Relaxed point defects in HgMgTe2 (P3m1)

Each is one defect in a periodic cell, named by the atoms that it adds and removes. Nearby atoms may have rearranged, and its site needn't be the most stable one. Unless it was free, the lattice is the bulk crystal's, which may come from another functional.

One Hg vacancy (Hg17Mg18Te36), relaxed in r2SCAN+rVV10:
71
Lattice="-6.8834 -11.9224 0 13.7668 0 0 -20.6502 -11.9224 14.9572" pbc="T T T"
Hg 0.174 -5.199 0.035
Hg 6.995 -1.26 0.104
Hg 4.12 -5.096 0.211
Hg 2.235 -1.832 0.211
Te -6.933 -9.301 2.615
Te -9.201 -13.258 2.824
Te -2.313 -9.261 2.773
Te 2.274 -9.288 2.824
Te -4.588 -5.321 2.773
Te -4.56 -13.195 2.915
Te 0.004 -13.245 2.91
Te 0.065 -5.261 2.861
Te 4.649 -5.3 2.915
Mg -9.124 -10.567 3.637
Mg -4.698 -10.446 3.637
Mg -6.807 -6.794 3.637
Mg -2.278 -6.614 3.627
Mg -11.455 -14.613 3.702
Mg -6.897 -14.526 3.723
Mg -0.027 -10.563 3.702
Mg 2.328 -6.658 3.723
Mg -2.283 -14.565 3.8
Te -2.254 -6.6 6.448
Te -11.474 -14.589 6.508
Te -6.863 -14.515 6.531
Te -9.225 -10.625 6.451
Te -4.572 -10.581 6.453
Te -0.016 -10.591 6.508
Te -6.86 -6.617 6.453
Te 2.354 -6.634 6.531
Te -2.336 -14.596 6.6
Hg -6.918 -9.293 7.344
Hg -6.838 -17.195 7.414
Hg -11.448 -17.25 7.468
Hg -13.772 -13.25 7.461
Hg -9.199 -13.235 7.513
Hg -11.473 -9.297 7.513
Hg -2.307 -9.237 7.468
Hg -15.99 -17.269 7.585
Hg -4.594 -13.162 7.585
Te -7.016 -9.35 10.177
Te -11.432 -17.252 10.304
Te -6.784 -17.164 10.265
Te -9.196 -13.274 10.343
Te -13.767 -13.247 10.317
Te -11.505 -9.275 10.343
Te -2.3 -9.223 10.304
Te -15.918 -17.265 10.429
Te -4.555 -13.102 10.429
Mg -18.293 -18.528 11.142
Mg -9.076 -18.487 11.125
Mg -16.066 -14.575 11.143
Mg -6.836 -14.526 11.142
Mg -13.614 -18.726 11.206
Mg -11.494 -14.605 11.174
Mg -13.806 -10.6 11.174
Mg -4.668 -10.376 11.206
Mg -9.259 -10.644 11.287
Te -22.744 -18.43 13.921
Te -20.811 -22.512 13.988
Te -11.96 -21.773 13.988
Te -13.364 -19.342 13.988
Te -18.338 -18.676 13.953
Te -11.546 -14.715 13.988
Te -20.754 -14.492 13.953
Te -15.999 -14.536 13.978
Te -15.922 -22.44 14.056
Hg -18.344 -21.465 14.94
Hg -23.122 -21.062 14.87
Hg -11.445 -17.441 14.87
Hg -9.406 -13.102 14.94
